Relaxed structures from a DFT study of Ti on Mo's site beside an adatom of H in free-standing monolayer 2H-MoTe2

They can include metastable forms and reference structures, such as a clean host or a free molecule. Learned potentials proposed many of the starting structures, and made any amorphous part.

A slab (HMo35Te72Ti, charge +1), relaxed in rev-vdW-DF2:
109
Lattice="21.2289 0 0 -10.6145 18.3848 0 0 0 20" pbc="T T F"
Te 1.773 5.133 8.145
Te -5.283 17.354 8.145
Te 3.514 2.029 8.228
Te 7.068 2.041 8.175
Te 10.613 2.044 8.16
Te 14.145 2.045 8.16
Te 17.688 2.043 8.175
Te 0.005 2.069 8.228
Te -1.77 5.11 8.179
Te 5.301 5.101 8.174
Te 8.839 5.104 8.166
Te 12.379 5.108 8.157
Te 15.92 5.101 8.175
Te -3.542 8.176 8.151
Te -0.001 8.17 8.174
Te 3.539 8.172 8.166
Te 7.076 8.17 8.16
Te 10.613 8.167 8.157
Te 14.149 8.169 8.153
Te -5.306 11.23 8.151
Te -1.769 11.236 8.156
Te 1.77 11.24 8.156
Te 5.306 11.235 8.161
Te 8.843 11.229 8.16
Te 12.377 11.238 8.175
Te -7.074 14.297 8.177
Te -3.54 14.3 8.174
Te 0.005 14.299 8.156
Te 3.54 14.301 8.159
Te 7.084 14.297 8.186
Te 10.613 14.298 8.177
Te -8.82 17.354 8.23
Te -1.768 17.365 8.166
Te 1.768 17.363 8.16
Te 5.309 17.372 8.187
Te 8.854 17.369 8.209
Mo 10.616 0.003 9.973
Mo 14.135 0.011 9.979
Mo 17.686 0.021 10.007
Mo 15.911 3.047 9.986
Mo 5.31 3.067 9.996
Mo 8.846 3.057 9.977
Mo 12.38 3.069 9.973
Mo 19.397 3.092 10.013
Mo 1.77 3.173 10.015
Mo 0.02 6.123 9.987
Mo 3.529 6.129 9.984
Mo 7.071 6.133 9.977
Mo 10.611 6.127 9.971
Mo 14.144 6.133 9.97
Mo -3.541 6.152 9.976
Mo -1.78 9.197 9.971
Mo 1.773 9.206 9.973
Mo 5.31 9.193 9.973
Mo 8.847 9.188 9.973
Mo 12.383 9.183 9.971
Mo 15.917 9.19 9.968
Mo -7.057 12.244 9.977
Mo -3.54 12.246 9.971
Mo 7.077 12.237 9.979
Mo 0 12.257 9.969
Mo 3.537 12.259 9.973
Mo 10.593 12.257 9.986
Mo -5.304 15.341 9.988
Mo -1.756 15.318 9.973
Mo 1.771 15.319 9.973
Mo 5.295 15.313 9.984
Mo 8.858 15.307 10.007
Mo 12.38 15.251 10.013
Mo -6.98 18.333 10.016
Mo -3.543 18.376 9.984
Ti 0.007 0.006 10.065
Te 3.533 2.041 11.794
Te 7.085 2.041 11.796
Te 10.616 2.044 11.787
Te 14.132 2.046 11.796
Te 17.659 2.054 11.83
Te 5.31 5.117 11.796
Te 8.845 5.107 11.783
Te 12.379 5.111 11.785
Te 15.912 5.113 11.778
Te -1.788 5.154 11.805
Te 1.784 5.176 11.845
Te -3.546 8.186 11.79
Te -0.003 8.188 11.781
Te 3.541 8.186 11.785
Te 7.077 8.173 11.788
Te 10.615 8.166 11.784
Te 14.15 8.17 11.784
Te -5.298 11.221 11.79
Te -1.767 11.237 11.783
Te 1.768 11.243 11.786
Te 5.3 11.231 11.788
Te 8.837 11.217 11.797
Te 12.383 11.224 11.778
Te -7.044 14.259 11.807
Te -3.525 14.289 11.78
Te 0.005 14.295 11.786
Te 3.528 14.294 11.794
Te 7.063 14.275 11.794
Te 10.608 14.268 11.829
Te -5.24 17.343 11.846
Te 8.779 17.326 11.837
Te -1.755 17.36 11.786
Te 1.762 17.36 11.788
Te 5.279 17.365 11.792
H 0.333 0.189 11.855
Te -0.013 2.222 11.851
Te -8.696 17.262 11.85

A slab (HMo35Te72Ti, net moment 1 μB), relaxed in rev-vdW-DF2:
109
Lattice="21.2289 0 0 -10.6145 18.3848 0 0 0 20" pbc="T T F"
Te 10.616 2.044 8.15
Te 8.849 5.108 8.15
Te 3.541 8.174 8.148
Te -1.765 11.236 8.149
Te 0.001 14.298 8.149
Te -1.764 17.362 8.147
Te 0.003 2.048 8.208
Te 3.54 2.042 8.167
Te 7.077 2.043 8.161
Te 14.162 2.042 8.166
Te 17.706 2.036 8.197
Te -1.771 5.117 8.156
Te 1.774 5.105 8.175
Te 5.309 5.106 8.161
Te 12.387 5.107 8.155
Te 15.926 5.106 8.158
Te -3.535 8.172 8.156
Te 0.003 8.171 8.157
Te 7.079 8.171 8.153
Te 10.617 8.174 8.157
Te 14.154 8.172 8.154
Te -5.304 11.234 8.157
Te 1.77 11.234 8.15
Te 5.308 11.231 8.154
Te 8.851 11.243 8.172
Te 12.385 11.238 8.164
Te -7.068 14.289 8.16
Te -3.537 14.3 8.159
Te 3.544 14.3 8.169
Te 7.067 14.288 8.155
Te 10.617 14.316 8.211
Te 8.824 17.346 8.227
Te -8.835 17.353 8.203
Te -5.308 17.366 8.178
Te 1.768 17.363 8.151
Te 5.298 17.356 8.154
Mo 3.567 0.029 10.001
Mo 10.615 0 9.961
Mo -1.77 3.118 9.997
Mo 1.81 3.075 9.996
Mo 5.308 3.063 9.976
Mo 8.852 3.069 9.962
Mo 12.382 3.061 9.964
Mo 15.923 3.076 9.98
Mo -3.538 6.134 9.971
Mo -0.009 6.137 9.975
Mo 3.548 6.149 9.968
Mo 7.084 6.129 9.963
Mo 10.616 6.128 9.962
Mo 14.156 6.131 9.965
Mo -5.305 9.191 9.965
Mo -1.765 9.199 9.964
Mo 1.774 9.195 9.963
Mo 5.307 9.19 9.963
Mo 8.843 9.19 9.967
Mo 12.389 9.191 9.968
Mo -7.068 12.249 9.975
Mo 3.537 12.246 9.965
Mo 10.626 12.249 9.988
Mo -3.529 12.253 9.965
Mo 0.002 12.257 9.961
Mo 7.061 12.254 9.976
Mo -8.791 15.291 10.008
Mo -5.304 15.305 9.978
Mo -1.762 15.322 9.963
Mo 1.761 15.323 9.964
Mo 5.317 15.323 9.981
Mo 8.789 15.254 10.012
Ti -10.601 18.372 10.049
Mo -3.513 18.382 9.968
Mo 3.531 18.373 9.971
Mo 6.995 18.375 10.006
Te 7.09 2.045 11.775
Te 10.615 2.043 11.773
Te 14.146 2.044 11.776
Te 0.006 2.141 11.817
Te 3.563 2.059 11.816
Te 17.686 2.055 11.795
Te -1.778 5.148 11.805
Te 1.784 5.135 11.784
Te 5.316 5.116 11.776
Te 8.85 5.108 11.774
Te 12.384 5.107 11.772
Te 15.919 5.119 11.785
Te -3.535 8.18 11.775
Te 0.004 8.183 11.777
Te 3.541 8.181 11.781
Te 7.077 8.168 11.775
Te 10.616 8.168 11.774
Te 14.156 8.17 11.777
Te -5.293 11.227 11.778
Te -1.762 11.237 11.776
Te 1.766 11.234 11.775
Te 5.297 11.221 11.781
Te 8.842 11.226 11.781
Te 12.394 11.223 11.789
Te -7.038 14.261 11.813
Te -3.522 14.293 11.778
Te 0 14.296 11.775
Te 3.527 14.292 11.771
Te 7.033 14.252 11.824
Te 10.621 14.289 11.8
Te -8.714 17.301 11.843
Te 5.249 17.349 11.818
Te 8.685 17.276 11.839
Te -5.267 17.361 11.786
Te -1.755 17.36 11.779
Te 1.755 17.361 11.777
H 10.544 18.107 11.853

A slab (HMo35Te72Ti, charge -1), relaxed in rev-vdW-DF2:
109
Lattice="21.2289 0 0 -10.6145 18.3848 0 0 0 20" pbc="T T F"
Te 0 14.297 8.15
Te -1.766 17.359 8.149
Te 1.767 17.359 8.149
Te 3.525 2.035 8.19
Te 7.07 2.039 8.162
Te 10.614 2.041 8.153
Te 14.158 2.039 8.162
Te 17.704 2.035 8.189
Te 0 2.053 8.213
Te -1.769 5.116 8.163
Te 1.769 5.115 8.163
Te 5.301 5.103 8.165
Te 8.843 5.106 8.155
Te 12.385 5.107 8.154
Te 15.928 5.103 8.165
Te -3.536 8.175 8.152
Te 0 8.172 8.16
Te 3.537 8.175 8.152
Te 7.075 8.173 8.157
Te 10.614 8.175 8.159
Te 14.153 8.173 8.157
Te -5.304 11.233 8.155
Te -1.767 11.235 8.15
Te 1.768 11.236 8.151
Te 5.304 11.233 8.156
Te 8.847 11.244 8.172
Te 12.381 11.244 8.172
Te -7.069 14.291 8.167
Te -3.538 14.298 8.161
Te 3.539 14.298 8.162
Te 7.07 14.292 8.167
Te 10.614 14.319 8.209
Te -8.831 17.35 8.212
Te 8.831 17.35 8.213
Te -5.302 17.359 8.167
Te 5.303 17.359 8.167
Mo -1.792 3.113 9.996
Mo 1.791 3.113 9.996
Mo 5.31 3.063 9.978
Mo 8.847 3.063 9.963
Mo 12.382 3.063 9.962
Mo 15.919 3.063 9.978
Mo -3.536 6.148 9.97
Mo 0 6.14 9.975
Mo 3.536 6.147 9.97
Mo 7.077 6.13 9.965
Mo 10.614 6.127 9.963
Mo 14.152 6.13 9.964
Mo -5.302 9.193 9.964
Mo -1.77 9.2 9.963
Mo 1.77 9.2 9.964
Mo 5.302 9.193 9.965
Mo 8.843 9.191 9.969
Mo 12.386 9.191 9.968
Mo -7.058 12.246 9.976
Mo 7.058 12.246 9.977
Mo -3.531 12.251 9.965
Mo 0 12.256 9.961
Mo 3.531 12.251 9.965
Mo 10.614 12.254 9.99
Mo -8.801 15.276 10.01
Mo -5.298 15.312 9.979
Mo -1.761 15.319 9.962
Mo 1.762 15.319 9.963
Mo 5.299 15.312 9.979
Mo 8.801 15.276 10.011
Mo -7.023 18.38 10.002
Mo -3.519 18.375 9.969
Mo 0 18.379 9.96
Mo 3.519 18.375 9.969
Mo 7.023 18.381 10.002
Ti 10.614 18.366 10.039
Te 7.085 2.041 11.776
Te 10.614 2.04 11.768
Te 14.144 2.041 11.776
Te 0 2.137 11.807
Te 3.546 2.053 11.797
Te 17.682 2.054 11.797
Te -1.778 5.144 11.797
Te 1.778 5.144 11.797
Te 5.308 5.114 11.776
Te 8.846 5.106 11.771
Te 12.383 5.106 11.771
Te 15.921 5.114 11.775
Te -3.536 8.182 11.779
Te 0 8.185 11.775
Te 3.536 8.181 11.779
Te 7.073 8.17 11.774
Te 10.615 8.168 11.773
Te 14.156 8.17 11.773
Te -5.292 11.225 11.78
Te -1.764 11.236 11.775
Te 1.764 11.236 11.775
Te 5.292 11.225 11.781
Te 8.838 11.228 11.784
Te 12.391 11.228 11.783
Te -7.037 14.26 11.809
Te -3.522 14.291 11.776
Te 0 14.294 11.773
Te 3.522 14.291 11.776
Te 7.037 14.261 11.81
Te 10.615 14.294 11.804
Te -8.703 17.29 11.841
Te 8.703 17.29 11.842
Te -5.258 17.353 11.798
Te -1.756 17.357 11.776
Te 1.756 17.357 11.777
Te 5.258 17.354 11.799
H 10.616 18.099 11.851
